Relaxed point defects in TaNbC (Pnma)

Each is one defect in a periodic cell, named by the atoms that it adds and removes. Nearby atoms may have rearranged, and its site needn't be the most stable one. Unless it was free, the lattice is the bulk crystal's, which may come from another functional.

Cu in place of one Ta atom (C24CuNb24Ta23), relaxed in r2SCAN:
72
Lattice="0 0 -9.906 0 9.2424 4.953 10.9402 0 0" pbc="T T T"
Nb 3.234 0.772 -8.734
Ta 5.984 2.301 -8.659
Nb 8.74 0.772 -8.577
C 4.127 2.309 -7.461
C 6.831 0.772 -7.365
C 6.813 3.845 -7.388
Nb 2.191 2.298 -6.263
Ta 4.981 0.772 -6.194
Cu 10.509 0.772 -6.249
Ta 4.975 3.846 -6.187
Ta 10.435 3.8 -6.18
Nb 2.232 5.398 -6.248
Nb 7.729 2.314 -6.111
Nb 7.702 5.39 -6.12
C 1.393 0.772 -4.985
C 1.333 3.847 -4.99
C 1.34 6.94 -4.985
C 9.575 2.34 -4.896
C 9.608 5.389 -4.927
C 9.602 8.472 -4.922
Nb 3.282 0.772 -3.772
Nb 3.233 3.857 -3.782
Nb 3.245 6.937 -3.779
Nb 8.745 0.772 -3.674
Ta 0.477 2.285 -3.747
Ta 5.978 2.316 -3.713
Ta 0.491 5.389 -3.715
Ta 5.964 5.4 -3.706
Ta 0.491 8.478 -3.722
Ta 5.985 8.485 -3.706
Nb 8.705 3.897 -3.631
Nb 8.702 6.944 -3.644
C 4.142 2.317 -2.511
C 4.129 5.397 -2.504
C 4.127 8.477 -2.508
C 6.828 0.772 -2.447
C 6.807 3.857 -2.434
C 6.813 6.941 -2.435
Nb 2.233 2.305 -1.317
Nb 2.233 5.389 -1.295
Nb 2.191 8.489 -1.31
Ta 4.988 0.772 -1.242
Ta 10.449 0.772 -1.239
Nb 7.714 2.312 -1.175
Ta 4.98 3.853 -1.239
Ta 10.449 3.853 -1.237
Nb 7.702 5.397 -1.167
Ta 4.975 6.941 -1.234
Ta 10.435 6.987 -1.226
Nb 7.729 8.473 -1.158
C 1.344 0.772 -0.043
C 9.602 2.315 0.031
C 1.34 3.847 -0.032
C 9.608 5.397 0.026
C 1.333 6.94 -0.037
C 9.575 8.446 0.057
Ta 0.491 2.309 1.231
Nb 3.245 3.85 1.174
Ta 0.491 5.397 1.238
Ta 5.964 5.386 1.247
Nb 3.233 6.929 1.171
Ta 0.477 8.501 1.206
Ta 5.978 8.471 1.24
Nb 8.702 3.843 1.309
Nb 8.705 6.889 1.322
C 4.129 5.39 2.449
C 4.142 8.47 2.442
C 6.807 6.93 2.519
Nb 2.233 8.482 3.637
Ta 4.98 6.933 3.714
Ta 10.449 6.934 3.717
Nb 7.714 8.475 3.779

Cu in place of one Nb atom (C24CuNb23Ta24), relaxed in r2SCAN:
72
Lattice="0 0 -9.906 0 9.2424 4.953 10.9402 0 0" pbc="T T T"
Cu 3.244 0.773 -8.772
Ta 0.514 2.292 -8.67
Ta 5.905 2.304 -8.657
Nb 8.699 0.772 -8.595
C 6.781 0.772 -7.398
C 4.102 2.326 -7.444
C 6.801 3.844 -7.401
Nb 2.246 2.31 -6.279
Nb 2.239 5.397 -6.258
Ta 4.936 0.772 -6.209
Ta 10.454 0.772 -6.189
Ta 4.988 3.879 -6.175
Ta 10.444 3.851 -6.193
Ta 10.462 6.938 -6.187
Nb 7.687 2.307 -6.129
Nb 7.717 5.397 -6.131
C 1.338 0.772 -4.983
C 1.345 3.855 -4.988
C 1.355 6.942 -4.971
C 9.6 2.312 -4.92
C 9.609 5.396 -4.917
C 9.618 8.48 -4.911
Nb 3.233 0.772 -3.776
Nb 3.246 3.835 -3.784
Nb 3.245 6.954 -3.762
Ta 0.502 2.315 -3.721
Ta 5.97 2.313 -3.716
Ta 0.502 5.398 -3.72
Ta 5.962 5.397 -3.717
Ta 0.514 8.495 -3.717
Ta 5.905 8.483 -3.704
Nb 8.716 0.772 -3.643
Nb 8.716 3.854 -3.646
Nb 8.708 6.941 -3.65
C 4.144 2.311 -2.513
C 4.131 5.392 -2.513
C 4.102 8.461 -2.49
C 6.813 0.772 -2.431
C 6.816 3.853 -2.445
C 6.802 6.943 -2.448
Ta 4.989 0.772 -1.252
Ta 10.437 0.772 -1.253
Nb 2.26 2.309 -1.274
Nb 2.239 5.39 -1.305
Nb 2.246 8.477 -1.326
Nb 7.709 2.321 -1.164
Ta 4.985 3.846 -1.242
Ta 10.462 3.849 -1.234
Nb 7.717 5.389 -1.178
Ta 4.988 6.908 -1.221
Ta 10.444 6.936 -1.24
Nb 7.687 8.479 -1.176
C 1.402 0.772 -0.019
C 9.618 2.307 0.042
C 1.354 3.845 -0.018
C 9.609 5.39 0.036
C 1.345 6.932 -0.035
C 9.6 8.475 0.033
Nb 3.245 3.833 1.191
Ta 0.502 5.389 1.233
Ta 5.962 5.39 1.236
Nb 3.245 6.952 1.169
Ta 0.502 8.471 1.232
Ta 5.97 8.473 1.237
Nb 8.708 3.846 1.303
Nb 8.716 6.933 1.307
C 4.131 5.395 2.44
C 4.144 8.476 2.44
C 6.816 6.933 2.508
Ta 4.985 6.941 3.711
Nb 2.26 8.478 3.679
Nb 7.709 8.466 3.789

Cu in place of one C atom (C23CuNb24Ta24), relaxed in r2SCAN:
72
Lattice="0 0 -9.906 0 9.2424 4.953 10.9402 0 0" pbc="T T T"
Nb 3.232 0.772 -8.738
Ta 5.966 2.318 -8.659
Nb 8.689 0.772 -8.604
C 4.145 2.31 -7.477
C 6.789 0.772 -7.372
C 6.808 3.854 -7.387
Nb 2.234 2.59 -6.405
Nb 2.23 5.457 -6.275
Ta 4.95 0.772 -6.185
Ta 10.324 0.772 -6.245
Ta 4.978 3.868 -6.189
Ta 10.438 3.859 -6.171
Ta 4.993 6.926 -6.188
Ta 10.436 6.936 -6.188
Nb 7.684 2.32 -6.105
Nb 7.701 5.393 -6.116
Cu 1.597 0.773 -5.126
C 1.325 3.92 -4.962
C 1.331 6.964 -4.988
C 9.6 2.319 -4.916
C 9.593 5.412 -4.902
C 9.59 8.479 -4.919
Nb 3.238 3.845 -3.798
Nb 3.258 6.928 -3.805
Ta 5.986 2.315 -3.704
Ta 0.496 5.444 -3.703
Ta 5.967 5.392 -3.71
Ta 0.478 8.482 -3.738
Ta 5.966 8.468 -3.706
Nb 3.397 0.772 -3.644
Nb 8.732 0.772 -3.645
Ta 0.448 2.412 -3.648
Nb 8.694 3.867 -3.647
Nb 8.706 6.944 -3.632
C 4.16 2.342 -2.466
C 4.132 5.377 -2.522
C 4.144 8.477 -2.524
C 6.833 0.772 -2.431
C 6.817 3.857 -2.436
C 6.808 6.933 -2.434
Nb 2.234 8.197 -1.451
Nb 2.241 2.304 -1.3
Nb 2.23 5.33 -1.322
Ta 5.008 0.772 -1.201
Ta 10.45 0.772 -1.241
Nb 7.709 2.314 -1.166
Ta 4.993 3.86 -1.235
Ta 10.436 3.851 -1.235
Nb 7.701 5.393 -1.163
Ta 4.978 6.918 -1.236
Ta 10.438 6.928 -1.217
Nb 7.684 8.467 -1.152
C 1.337 0.772 -0.043
C 9.59 2.308 0.034
C 1.331 3.823 -0.035
C 1.325 6.867 -0.009
C 9.601 8.467 0.038
C 9.593 5.375 0.051
Nb 3.258 3.859 1.148
Ta 0.478 2.305 1.214
Ta 5.967 5.394 1.243
Nb 3.238 6.942 1.156
Ta 5.986 8.471 1.249
Nb 8.705 3.843 1.321
Ta 0.496 5.343 1.251
Nb 8.694 6.92 1.306
Ta 0.448 8.375 1.305
C 4.132 5.41 2.431
C 6.817 6.93 2.517
C 4.16 8.445 2.487
Nb 2.241 8.483 3.653
Nb 7.709 8.472 3.787
